Relaxed structures: In0.5625Ga0.4375As0.6875Sb0.3125/GaAs0.1875Sb0.8125 on In0.6875Ga0.3125As(001)

Each layer is strained to the substrate's lattice, and an alloy is one quasirandom cell.

Bulk In0.5625Ga0.4375As0.6875Sb0.3125, strained in its (001) plane (11 As, 7 Ga, 9 In and 5 Sb atoms), relaxed in r2SCAN+rVV10:
32
Lattice="8.4146 0 0 0 8.4146 0 0 0 12.2347" pbc="T T T"
In 4.246 0.034 0.795
Ga 4.254 4.181 0.82
In 8.36 4.248 0.922
In 8.362 8.356 0.908
As 2.238 4.181 2.209
As 2.133 0.024 2.316
As 6.163 4.202 2.4
As 6.262 0.004 2.517
In 2.143 2.139 3.835
In 2.246 6.279 3.758
Ga 6.175 6.263 3.801
Ga 6.256 2.155 3.862
As 8.328 2.238 5.241
Sb 8.337 6.207 5.268
As 4.285 2.115 5.368
As 4.299 6.291 5.373
Ga 4.271 8.406 6.686
In 8.352 0.121 6.768
Ga 0.044 4.112 6.83
Ga 4.183 4.206 6.76
As 2.135 4.206 8.169
Sb 6.294 4.141 8.33
Sb 2.228 8.392 8.287
Sb 6.178 0.075 8.455
In 2.244 2.221 9.885
Ga 6.157 2.158 9.997
In 2.146 6.175 9.962
In 6.296 6.268 10.087
Sb 8.334 2.107 11.416
As 4.281 2.232 11.546
As 0.034 6.29 11.545
As 4.199 6.19 11.638

Bulk GaAs0.1875Sb0.8125, strained in its (001) plane (3 As, 16 Ga and 13 Sb atoms), relaxed in r2SCAN+rVV10:
32
Lattice="8.4146 0 0 0 8.4146 0 0 0 12.1745" pbc="T T T"
Ga 0.02 4.209 0.734
Ga 0.092 0.003 0.847
Ga 4.188 4.192 0.757
Ga 4.109 0.02 0.867
As 2.084 0.024 2.312
Sb 6.324 0.017 2.31
Sb 2.088 4.193 2.308
Sb 6.328 4.185 2.307
Ga 2.099 6.409 3.72
Ga 2.02 2.016 3.81
Ga 6.311 6.324 3.828
Ga 6.413 2.081 3.915
As 0.042 2.061 5.327
Sb 4.183 2.07 5.33
Sb 0.034 6.335 5.322
Sb 4.17 6.348 5.326
Ga 0.024 4.105 6.737
Ga 0.087 0.082 6.843
Ga 4.191 4.207 6.825
Ga 4.111 0.005 6.932
As 2.081 0.018 8.339
Sb 6.325 0.016 8.346
Sb 2.086 4.194 8.345
Sb 6.333 4.191 8.343
Ga 2.101 2.009 9.805
Ga 2.087 6.41 9.787
Ga 6.31 2.087 9.918
Ga 6.324 6.329 9.896
Sb 0.035 2.069 11.413
Sb 4.169 2.069 11.411
Sb 0.035 6.35 11.415
Sb 4.171 6.348 11.416

A superlattice of the two layers (23 As, 34 Ga, 14 In and 25 Sb atoms), relaxed in r2SCAN:
96
Lattice="8.4146 0 0 0 8.4146 0 0 0 36.6169" pbc="T T T"
In 8.332 0.082 0.834
In 8.385 4.128 0.777
Ga 4.218 4.177 0.799
In 4.272 0.039 0.895
As 2.204 4.177 2.183
As 2.084 0.044 2.302
As 6.192 4.176 2.322
As 6.308 0.042 2.545
In 2.191 6.286 3.731
In 2.14 2.146 3.834
Ga 6.214 6.249 3.757
Ga 6.26 2.18 3.871
As 8.331 2.25 5.255
Sb 8.325 6.203 5.293
As 4.294 6.289 5.307
As 4.283 2.126 5.367
Ga 4.179 4.223 6.746
Ga 4.274 8.395 6.663
In 8.348 0.129 6.781
Ga 0.047 4.111 6.853
As 2.143 4.213 8.178
Sb 6.284 4.144 8.333
Sb 2.237 8.391 8.289
Sb 6.165 0.072 8.462
In 2.248 2.226 9.895
Ga 6.147 2.161 10.005
In 2.148 6.175 9.978
In 6.295 6.264 10.101
Sb 8.329 2.111 11.428
As 4.282 2.243 11.568
As 0.033 6.277 11.56
As 4.202 6.173 11.662
In 4.235 0.031 13.024
Ga 4.268 4.177 13.112
In 8.37 8.348 13.147
In 8.35 4.246 13.191
As 2.23 4.172 14.484
As 2.138 0.019 14.564
As 6.179 4.203 14.729
As 6.253 8.409 14.728
In 2.257 6.278 16.02
In 2.121 2.123 16.104
Ga 6.274 2.083 16.13
Ga 6.169 6.321 16.094
Sb 8.354 6.3 17.544
As 4.284 2.084 17.609
As 8.325 2.09 17.556
As 4.283 6.321 17.68
Ga 4.167 0.036 19.038
Ga 0.059 0.08 19.012
Ga 8.363 4.099 18.976
Ga 4.26 4.167 18.972
As 2.094 0.05 20.45
Sb 6.337 0.038 20.546
Sb 2.095 4.167 20.461
Sb 6.323 4.159 20.605
Ga 2.096 6.411 21.862
Ga 2.044 2.014 22.006
Ga 6.32 6.336 22.054
Ga 6.41 2.064 22.19
As 0.068 2.058 23.549
Sb 0.058 6.338 23.523
Sb 4.153 6.351 23.518
Sb 4.173 2.064 23.576
Ga 0.035 4.11 24.956
Ga 4.182 4.219 25.048
Ga 0.099 0.077 25.063
Ga 4.103 8.405 25.158
As 2.081 0.013 26.57
Sb 6.328 0.009 26.568
Sb 2.084 4.199 26.583
Sb 6.336 4.196 26.566
Ga 2.098 2.002 28.036
Ga 2.085 6.418 28.027
Ga 6.313 2.085 28.149
Ga 6.327 6.33 28.136
Sb 4.163 2.067 29.644
Sb 0.04 2.059 29.66
Sb 0.04 6.367 29.659
Sb 4.166 6.353 29.654
Ga 0.039 4.218 31.133
Ga 4.167 4.192 31.164
Ga 0.091 0.003 31.304
Ga 4.103 0.024 31.291
Sb 6.328 4.188 32.662
As 2.099 0.025 32.779
Sb 6.302 0.017 32.753
Sb 2.084 4.205 32.751
Ga 6.28 6.284 34.225
Ga 2.122 6.409 34.211
Ga 2.018 2.032 34.281
Ga 6.411 2.127 34.302
As 8.41 2.082 35.73
Sb 8.399 6.336 35.723
Sb 4.224 2.162 35.76
Sb 4.214 6.262 35.818
